Relaxed structures from a DFT study of CHOH adsorbed on Ni/Si-terminated NiSi(111)

They can include metastable forms and reference structures, such as a clean host or a free molecule. Learned potentials proposed many of the starting structures, and made any amorphous part.

A slab (CH2Ni42OSi48), relaxed in rev-vdW-DF2 with the first 51 atoms held:
94
Lattice="12.2077 0 0 -3.6401 9.4845 0 0 0 22.5" pbc="T T F"
Si 10.925 0.632 6
Si 5.643 3.794 6
Si 0.36 6.955 6
Ni 10.224 2.833 6.214
Ni 4.942 5.995 6.214
Ni -0.341 9.156 6.214
Si 5.426 0.475 6.349
Si 0.144 3.637 6.349
Si 7.069 6.798 6.349
Si 1.746 1.488 6.425
Si 8.671 4.65 6.425
Si 3.389 7.811 6.425
Ni 3.874 2.291 6.56
Ni -1.409 5.453 6.56
Ni 5.516 8.614 6.56
Si 8.455 1.331 6.774
Si 3.172 4.492 6.774
Si -2.11 7.654 6.774
Ni 6.365 2.25 7.511
Ni 1.083 5.412 7.511
Ni 8.008 8.573 7.511
Ni -0.119 1.743 7.78
Ni 6.806 4.905 7.78
Ni 1.523 8.066 7.78
Si 9.998 2.662 8.517
Si 4.716 5.824 8.517
Si -0.567 8.985 8.517
Ni 2.372 1.702 8.731
Ni 9.297 4.863 8.731
Ni 4.015 8.025 8.731
Si 6.102 0.357 8.942
Si 4.499 2.505 8.866
Si 0.82 3.518 8.942
Si -0.783 5.667 8.866
Si 7.745 6.68 8.942
Si 6.142 8.828 8.866
Ni 8.229 1.16 9.077
Ni 2.947 4.321 9.077
Ni -2.336 7.483 9.077
Si 0.603 0.2 9.291
Si 7.528 3.361 9.291
Si 2.246 6.522 9.291
Ni 10.721 1.119 10.028
Ni 5.438 4.28 10.028
Ni 0.156 7.441 10.028
Ni 4.236 0.612 10.297
Ni -1.046 3.773 10.297
Ni 5.879 6.934 10.297
Si 2.147 1.531 11.033
Si 9.072 4.692 11.033
Si 3.789 7.854 11.033
Ni 6.718 0.55 11.224
Ni 1.449 3.744 11.25
Ni 8.361 6.863 11.237
Si 8.845 1.307 11.424
Si 3.588 4.512 11.417
Si -1.712 7.649 11.418
Si 5.177 2.36 11.477
Si -0.112 5.541 11.484
Si 6.802 8.678 11.505
Ni 7.314 3.156 11.576
Ni 2.018 6.328 11.595
Ni -3.258 9.483 11.587
Si -0.26 2.222 11.709
Si 6.58 5.39 11.792
Si 1.338 8.552 11.795
Ni 9.776 3.09 12.466
Ni -0.778 9.436 12.525
Ni 4.464 6.31 12.559
Ni 3.305 2.604 12.842
Ni -2.008 5.738 12.862
Ni 4.935 8.982 12.932
Si 8.165 6.556 13.638
Si 6.553 0.306 13.652
Ni 5.719 2.532 13.707
Si 1.298 3.396 13.665
Ni 7.386 8.805 13.741
Ni 0.4 5.6 13.761
Ni -0.373 1.762 13.853
Si 7.809 3.378 13.908
Si 4.178 4.394 14.049
Ni 6.344 5.076 13.991
Si 2.541 6.327 13.957
Si -1.043 7.518 14.018
Ni 1.148 8.157 13.98
Si -2.668 9.396 13.95
Si 9.649 1.221 14.052
Si -1.122 3.937 14.115
Si 4.206 0.891 14.225
Si 5.808 7.263 14.262
C 8.87 2.532 15.272
O 9.983 3.509 15.699
H 9.53 4.324 16.017
H 8.382 2.212 16.202

A slab (CH2Ni42OSi48), relaxed in rev-vdW-DF2 with the first 51 atoms held:
94
Lattice="12.2077 0 0 -3.6401 9.4845 0 0 0 22.5" pbc="T T F"
Si 10.925 0.632 6
Si 5.643 3.794 6
Si 0.36 6.955 6
Ni 10.224 2.833 6.214
Ni 4.942 5.995 6.214
Ni -0.341 9.156 6.214
Si 5.426 0.475 6.349
Si 0.144 3.637 6.349
Si 7.069 6.798 6.349
Si 1.746 1.488 6.425
Si 8.671 4.65 6.425
Si 3.389 7.811 6.425
Ni 3.874 2.291 6.56
Ni -1.409 5.453 6.56
Ni 5.516 8.614 6.56
Si 8.455 1.331 6.774
Si 3.172 4.492 6.774
Si -2.11 7.654 6.774
Ni 6.365 2.25 7.511
Ni 1.083 5.412 7.511
Ni 8.008 8.573 7.511
Ni -0.119 1.743 7.78
Ni 6.806 4.905 7.78
Ni 1.523 8.066 7.78
Si 9.998 2.662 8.517
Si 4.716 5.824 8.517
Si -0.567 8.985 8.517
Ni 2.372 1.702 8.731
Ni 9.297 4.863 8.731
Ni 4.015 8.025 8.731
Si 6.102 0.357 8.942
Si 4.499 2.505 8.866
Si 0.82 3.518 8.942
Si -0.783 5.667 8.866
Si 7.745 6.68 8.942
Si 6.142 8.828 8.866
Ni 8.229 1.16 9.077
Ni 2.947 4.321 9.077
Ni -2.336 7.483 9.077
Si 0.603 0.2 9.291
Si 7.528 3.361 9.291
Si 2.246 6.522 9.291
Ni 10.721 1.119 10.028
Ni 5.438 4.28 10.028
Ni 0.156 7.441 10.028
Ni 4.236 0.612 10.297
Ni -1.046 3.773 10.297
Ni 5.879 6.934 10.297
Si 2.147 1.531 11.033
Si 9.072 4.692 11.033
Si 3.789 7.854 11.033
Ni 6.721 0.552 11.228
Ni 1.445 3.72 11.213
Ni 8.383 6.888 11.206
Si 8.859 1.343 11.414
Si 3.577 4.506 11.433
Si -1.694 7.678 11.411
Si 5.17 2.365 11.482
Si -0.1 5.527 11.473
Si 6.82 8.691 11.489
Ni 0.383 0.007 11.572
Ni 7.312 3.169 11.575
Ni 2.041 6.333 11.6
Si -0.315 2.227 11.791
Si 6.63 5.396 11.768
Si 1.308 8.556 11.79
Ni 9.768 3.14 12.545
Ni 4.475 6.287 12.573
Ni -0.814 9.474 12.561
Ni -1.989 5.783 12.834
Ni 4.922 8.934 12.847
Ni 3.291 2.629 12.869
Si 6.534 0.261 13.633
Si 1.258 3.439 13.601
Si 8.215 6.635 13.608
Ni 5.74 2.515 13.71
Ni 0.45 5.713 13.687
Ni 7.359 8.863 13.719
Si 0.919 0.088 13.942
Ni 6.481 5.021 13.942
Si 9.487 1.24 14.017
Ni -0.523 1.884 13.981
Si 7.869 3.182 13.953
Si 4.295 4.342 14.048
Si 2.582 6.551 14.007
Si -1.104 7.565 14.036
Ni 1.074 8.243 13.983
Si 4.184 0.955 14.249
Si -1.069 4.101 14.221
Si 5.867 7.228 14.208
C 3.324 5.397 15.397
H 1.597 4.657 15.895
H 4.13 5.92 15.942
O 2.464 4.824 16.33

A slab (CH2Ni42OSi48), relaxed in rev-vdW-DF2 with the first 51 atoms held:
94
Lattice="12.2077 0 0 -3.6401 9.4845 0 0 0 22.5" pbc="T T F"
Si 10.925 0.632 6
Si 5.643 3.794 6
Si 0.36 6.955 6
Ni 10.224 2.833 6.214
Ni 4.942 5.995 6.214
Ni -0.341 9.156 6.214
Si 5.426 0.475 6.349
Si 0.144 3.637 6.349
Si 7.069 6.798 6.349
Si 1.746 1.488 6.425
Si 8.671 4.65 6.425
Si 3.389 7.811 6.425
Ni 3.874 2.291 6.56
Ni -1.409 5.453 6.56
Ni 5.516 8.614 6.56
Si 8.455 1.331 6.774
Si 3.172 4.492 6.774
Si -2.11 7.654 6.774
Ni 6.365 2.25 7.511
Ni 1.083 5.412 7.511
Ni 8.008 8.573 7.511
Ni -0.119 1.743 7.78
Ni 6.806 4.905 7.78
Ni 1.523 8.066 7.78
Si 9.998 2.662 8.517
Si 4.716 5.824 8.517
Si -0.567 8.985 8.517
Ni 2.372 1.702 8.731
Ni 9.297 4.863 8.731
Ni 4.015 8.025 8.731
Si 6.102 0.357 8.942
Si 4.499 2.505 8.866
Si 0.82 3.518 8.942
Si -0.783 5.667 8.866
Si 7.745 6.68 8.942
Si 6.142 8.828 8.866
Ni 8.229 1.16 9.077
Ni 2.947 4.321 9.077
Ni -2.336 7.483 9.077
Si 0.603 0.2 9.291
Si 7.528 3.361 9.291
Si 2.246 6.522 9.291
Ni 10.721 1.119 10.028
Ni 5.438 4.28 10.028
Ni 0.156 7.441 10.028
Ni 4.236 0.612 10.297
Ni -1.046 3.773 10.297
Ni 5.879 6.934 10.297
Si 2.147 1.531 11.033
Si 9.072 4.692 11.033
Si 3.789 7.854 11.033
Ni 6.731 0.582 11.248
Ni 1.437 3.703 11.236
Ni 8.36 6.875 11.223
Si 8.87 1.348 11.417
Si 3.571 4.493 11.417
Si -1.72 7.631 11.422
Si 5.17 2.381 11.483
Si -0.119 5.516 11.502
Si 6.824 8.684 11.482
Ni 7.3 3.166 11.593
Ni 2.025 6.325 11.59
Ni -3.245 9.482 11.584
Si 1.38 8.547 11.713
Si -0.344 2.229 11.788
Si 6.62 5.39 11.795
Ni 4.505 6.279 12.531
Ni -0.792 9.415 12.477
Ni 9.746 3.146 12.557
Ni 4.951 8.928 12.844
Ni 3.271 2.585 12.86
Ni -1.992 5.804 12.915
Si 1.239 3.396 13.639
Si 8.203 6.626 13.649
Si 6.575 0.233 13.661
Ni 0.459 5.643 13.741
Ni 7.387 8.861 13.708
Ni 5.686 2.444 13.756
Si 0.919 0.258 13.929
Ni 1.26 8.086 13.858
Si 9.462 1.232 14.048
Ni -0.583 1.919 13.983
Si 7.827 3.173 13.956
Si 4.237 4.361 14.021
Ni 6.429 5.001 13.981
Si 2.611 6.242 13.953
Si -0.937 7.526 14.034
Si 4.152 0.798 14.11
Si 5.863 7.224 14.221
Si -1.12 4.101 14.263
C -1.694 8.839 15.28
O 3.063 0.292 15.737
H -2.229 8.534 16.19
H 0.039 9.245 16.292

A slab (CH2Ni42OSi48), relaxed in rev-vdW-DF2 with the first 51 atoms held:
94
Lattice="12.2077 0 0 -3.6401 9.4845 0 0 0 22.5" pbc="T T F"
Si 10.925 0.632 6
Si 5.643 3.794 6
Si 0.36 6.955 6
Ni 10.224 2.833 6.214
Ni 4.942 5.995 6.214
Ni -0.341 9.156 6.214
Si 5.426 0.475 6.349
Si 0.144 3.637 6.349
Si 7.069 6.798 6.349
Si 1.746 1.488 6.425
Si 8.671 4.65 6.425
Si 3.389 7.811 6.425
Ni 3.874 2.291 6.56
Ni -1.409 5.453 6.56
Ni 5.516 8.614 6.56
Si 8.455 1.331 6.774
Si 3.172 4.492 6.774
Si -2.11 7.654 6.774
Ni 6.365 2.25 7.511
Ni 1.083 5.412 7.511
Ni 8.008 8.573 7.511
Ni -0.119 1.743 7.78
Ni 6.806 4.905 7.78
Ni 1.523 8.066 7.78
Si 9.998 2.662 8.517
Si 4.716 5.824 8.517
Si -0.567 8.985 8.517
Ni 2.372 1.702 8.731
Ni 9.297 4.863 8.731
Ni 4.015 8.025 8.731
Si 6.102 0.357 8.942
Si 4.499 2.505 8.866
Si 0.82 3.518 8.942
Si -0.783 5.667 8.866
Si 7.745 6.68 8.942
Si 6.142 8.828 8.866
Ni 8.229 1.16 9.077
Ni 2.947 4.321 9.077
Ni -2.336 7.483 9.077
Si 0.603 0.2 9.291
Si 7.528 3.361 9.291
Si 2.246 6.522 9.291
Ni 10.721 1.119 10.028
Ni 5.438 4.28 10.028
Ni 0.156 7.441 10.028
Ni 4.236 0.612 10.297
Ni -1.046 3.773 10.297
Ni 5.879 6.934 10.297
Si 2.147 1.531 11.033
Si 9.072 4.692 11.033
Si 3.789 7.854 11.033
Ni 6.723 0.558 11.219
Ni 1.457 3.726 11.205
Ni 8.366 6.873 11.227
Si 8.858 1.347 11.43
Si 3.587 4.518 11.409
Si -1.705 7.663 11.415
Si 5.177 2.368 11.462
Si -0.106 5.529 11.492
Si 6.813 8.686 11.483
Ni 0.387 0.007 11.576
Ni 7.322 3.169 11.593
Ni 2.025 6.328 11.572
Si -0.296 2.235 11.769
Si 6.591 5.394 11.79
Si 1.333 8.551 11.796
Ni -0.794 9.46 12.54
Ni 9.757 3.131 12.577
Ni 4.47 6.312 12.559
Ni 3.286 2.627 12.828
Ni -2.002 5.774 12.852
Ni 4.929 8.952 12.867
Si 1.286 3.48 13.607
Si 8.175 6.585 13.633
Si 6.55 0.279 13.653
Ni 5.716 2.557 13.662
Ni 0.432 5.701 13.723
Ni 7.383 8.835 13.714
Ni -0.431 1.859 13.946
Si 2.562 6.409 13.94
Si 0.947 0.013 13.953
Si 9.601 1.18 14.012
Si 7.84 3.348 13.998
Si 4.178 4.408 14.036
Ni 6.363 5.073 13.983
Si -1.075 7.564 14.023
Ni 1.125 8.206 13.989
Si 4.217 0.937 14.202
Si -1.062 4.064 14.222
Si 5.823 7.273 14.253
C 8.565 2.147 15.341
H 9.291 2.698 15.969
O 7.584 1.465 16.109
H 8.036 0.94 16.796

A slab (CH2Ni42OSi48), relaxed in rev-vdW-DF2 with the first 51 atoms held:
94
Lattice="12.2077 0 0 -3.6401 9.4845 0 0 0 22.5" pbc="T T F"
Si 10.925 0.632 6
Si 5.643 3.794 6
Si 0.36 6.955 6
Ni 10.224 2.833 6.214
Ni 4.942 5.995 6.214
Ni -0.341 9.156 6.214
Si 5.426 0.475 6.349
Si 0.144 3.637 6.349
Si 7.069 6.798 6.349
Si 1.746 1.488 6.425
Si 8.671 4.65 6.425
Si 3.389 7.811 6.425
Ni 3.874 2.291 6.56
Ni -1.409 5.453 6.56
Ni 5.516 8.614 6.56
Si 8.455 1.331 6.774
Si 3.172 4.492 6.774
Si -2.11 7.654 6.774
Ni 6.365 2.25 7.511
Ni 1.083 5.412 7.511
Ni 8.008 8.573 7.511
Ni -0.119 1.743 7.78
Ni 6.806 4.905 7.78
Ni 1.523 8.066 7.78
Si 9.998 2.662 8.517
Si 4.716 5.824 8.517
Si -0.567 8.985 8.517
Ni 2.372 1.702 8.731
Ni 9.297 4.863 8.731
Ni 4.015 8.025 8.731
Si 6.102 0.357 8.942
Si 4.499 2.505 8.866
Si 0.82 3.518 8.942
Si -0.783 5.667 8.866
Si 7.745 6.68 8.942
Si 6.142 8.828 8.866
Ni 8.229 1.16 9.077
Ni 2.947 4.321 9.077
Ni -2.336 7.483 9.077
Si 0.603 0.2 9.291
Si 7.528 3.361 9.291
Si 2.246 6.522 9.291
Ni 10.721 1.119 10.028
Ni 5.438 4.28 10.028
Ni 0.156 7.441 10.028
Ni 4.236 0.612 10.297
Ni -1.046 3.773 10.297
Ni 5.879 6.934 10.297
Si 2.147 1.531 11.033
Si 9.072 4.692 11.033
Si 3.789 7.854 11.033
Ni 6.737 0.564 11.209
Ni 1.44 3.712 11.231
Ni 8.37 6.879 11.206
Si 8.87 1.352 11.411
Si 3.578 4.505 11.415
Si -1.708 7.669 11.436
Si 5.178 2.37 11.483
Si -0.111 5.527 11.483
Si 6.824 8.688 11.475
Ni 0.393 0.012 11.595
Ni 7.309 3.168 11.573
Ni 2.03 6.33 11.576
Si -0.332 2.232 11.792
Si 6.614 5.39 11.792
Si 1.34 8.556 11.777
Ni 4.488 6.301 12.543
Ni 9.755 3.149 12.555
Ni -0.818 9.449 12.571
Ni 3.281 2.613 12.846
Ni 4.931 8.944 12.833
Ni -1.99 5.79 12.871
Si 6.573 0.302 13.612
Si 1.256 3.422 13.64
Si 8.184 6.615 13.596
Ni 5.722 2.539 13.712
Ni 0.461 5.673 13.711
Ni 7.37 8.874 13.683
Si 7.849 3.246 13.94
Si 2.589 6.351 13.948
Si 0.922 0.192 14.015
Si 9.465 1.246 14.031
Ni -0.558 1.912 13.984
Si 4.208 4.401 14.022
Ni 6.407 5.043 13.982
Ni 1.19 8.181 13.958
Si -0.984 7.492 14.077
Si 4.232 0.901 14.179
Si -1.095 4.11 14.245
Si 5.855 7.257 14.219
C -1.965 8.476 15.442
H -2.808 7.933 15.894
H -0.341 9.31 16.144
O -1.234 9.056 16.482
